Relaxed point defects in MgZnSeS (P3m1)

Each is one defect in a periodic cell, named by the atoms that it adds and removes. Nearby atoms may have rearranged, and its site needn't be the most stable one. Unless it was free, the lattice is the bulk crystal's, which may come from another functional.

Cu in place of one Mg atom (CuMg11S12Se12Zn12, charge -1), relaxed in r2SCAN:
48
Lattice="8.0343 0 -6.5249 -4.0172 6.9579 -6.5249 4.0172 6.9579 6.5249" pbc="T T T"
Se 6.031 3.49 -9.121
Se 0.015 6.958 -9.122
Se 4.03 6.963 -9.094
Se 6.02 10.437 -9.122
Mg 6.065 3.421 -6.517
Mg -0.069 6.944 -6.518
Mg 8.032 6.943 -6.524
Mg 4.014 6.954 -6.517
Mg 2.016 10.439 -6.524
Mg 6.049 10.496 -6.518
S 8.032 2.211 -5.806
S 4.006 2.322 -5.765
S -2.102 5.848 -5.805
S 1.984 5.805 -5.766
S 6.024 5.77 -5.769
S 0.009 9.277 -5.768
S 4.036 9.286 -5.771
S 8.031 9.262 -5.768
S 6.115 12.804 -5.805
Zn 8.05 2.298 -3.501
Zn -2.023 5.803 -3.5
Zn 6.055 12.79 -3.498
Zn 4.021 2.323 -3.416
Zn 2.001 5.797 -3.421
Zn 6.048 5.794 -3.425
Zn 0.003 9.291 -3.419
Zn 4.021 9.297 -3.427
Zn 8.047 9.278 -3.42
Se 2 3.476 -2.593
Se 6.044 3.474 -2.594
Se -0.007 6.96 -2.595
Se 4.025 6.961 -2.601
Se 8.05 6.955 -2.591
Se 2.014 10.455 -2.593
Se 6.033 10.457 -2.599
Mg 1.966 3.422 0.016
Mg 8.099 6.944 0.018
Mg 4.014 6.953 -0.001
Mg 6.014 10.439 -0.001
Mg 1.981 10.497 0.017
S 2.01 5.772 0.746
S 6.039 5.808 0.747
S 3.994 9.28 0.745
Zn 2.063 5.813 3.103
Zn 6.001 5.844 3.104
Zn 4.004 9.229 3.102
Se 4.022 6.959 3.997
Cu 4.013 6.959 6.482

Cu in place of one Mg atom (CuMg11S12Se12Zn12, charge +1, atomic moments summing to 1.5 μB), relaxed in r2SCAN:
48
Lattice="8.0343 0 -6.5249 -4.0172 6.9579 -6.5249 4.0172 6.9579 6.5249" pbc="T T T"
Se 6.014 3.498 -9.148
Se 0.018 6.955 -9.148
Se 4.024 6.977 -9.091
Se 6.02 10.422 -9.145
Mg 6.029 3.467 -6.531
Mg -0.015 6.969 -6.542
Mg 4.025 6.967 -6.485
Mg 2.02 10.442 -6.522
Mg 6.068 10.463 -6.539
S -2.094 5.834 -5.852
S 8.01 2.213 -5.809
S 4.011 2.338 -5.766
S 1.989 5.801 -5.776
S 6.037 5.783 -5.767
S 0.013 9.278 -5.769
S 4.047 9.31 -5.779
S 8.038 9.259 -5.769
S 6.151 12.827 -5.829
Zn 8.005 2.305 -3.47
Zn -2.064 5.82 -3.498
Zn 4.023 9.29 -3.451
Zn 6.067 12.793 -3.476
Zn 4.005 2.329 -3.43
Zn 1.987 5.794 -3.445
Zn 6.023 5.787 -3.434
Zn 0.006 9.264 -3.438
Zn 8.019 9.262 -3.432
Se 2.013 3.487 -2.567
Se 6.028 3.477 -2.597
Se -0.029 6.942 -2.62
Se 4.013 6.962 -2.611
Se 8.038 6.956 -2.574
Se 2.015 10.424 -2.584
Se 6.026 10.471 -2.619
Cu 0.027 0.012 -0.014
Mg 1.997 3.447 0.034
Mg 0.003 6.945 -0.004
Mg 4.033 6.948 -0.019
Mg 8.07 6.981 0.026
Mg 2.007 10.427 0.017
Mg 6.019 10.44 0
S 2.024 5.79 0.773
S 6.045 5.806 0.777
S 4.02 9.254 0.795
Zn 1.987 5.784 3.106
Zn 6.025 5.777 3.11
Zn 4.018 9.291 3.138
Se 4.03 6.936 4.058

Cu in place of one Mg atom (CuMg11S12Se12Zn12, atomic moments summing to 0.8 μB), relaxed in r2SCAN:
48
Lattice="8.0343 0 -6.5249 -4.0172 6.9579 -6.5249 4.0172 6.9579 6.5249" pbc="T T T"
Se 6.031 3.499 -9.137
Se 0.017 6.968 -9.129
Se 4.027 6.99 -9.085
Se 6.02 10.433 -9.134
Mg 2 3.489 -6.524
Mg 6.025 3.472 -6.537
Mg -0.064 6.964 -6.538
Mg 4.011 6.972 -6.494
Mg 6.063 10.481 -6.523
S 8 2.231 -5.827
S 4.01 2.336 -5.764
S -2.131 5.817 -5.832
S 1.969 5.816 -5.775
S 6.029 5.792 -5.762
S -0.003 9.283 -5.771
S 4.041 9.31 -5.772
S 8.032 9.256 -5.767
S 6.162 12.817 -5.759
Zn 8.019 2.311 -3.494
Zn -2.066 5.81 -3.489
Zn 4.016 2.339 -3.422
Zn 1.997 5.818 -3.435
Zn 6.048 5.797 -3.421
Zn 0.007 9.288 -3.428
Zn 4.026 9.3 -3.433
Zn 8.046 9.276 -3.421
Zn 6.063 12.782 -3.434
Se 2.015 3.506 -2.586
Se 6.036 3.481 -2.596
Se -0.032 6.955 -2.62
Se 4.025 6.968 -2.61
Se 8.066 6.958 -2.578
Se 2.012 10.449 -2.596
Se 6.036 10.453 -2.595
Mg 1.979 3.451 0.009
Mg 6.031 3.485 0.001
Mg 0.002 6.944 -0.011
Mg 4.036 6.958 -0.017
Mg 8.109 6.972 0.027
Mg 1.988 10.435 -0.002
S 2.027 5.793 0.77
S 6.06 5.814 0.75
S 4.008 9.277 0.759
Zn 2.046 5.798 3.117
Zn 6.032 5.82 3.093
Zn 4.032 9.285 3.105
Se 4.072 6.992 4.008
Cu 4.023 6.965 6.48
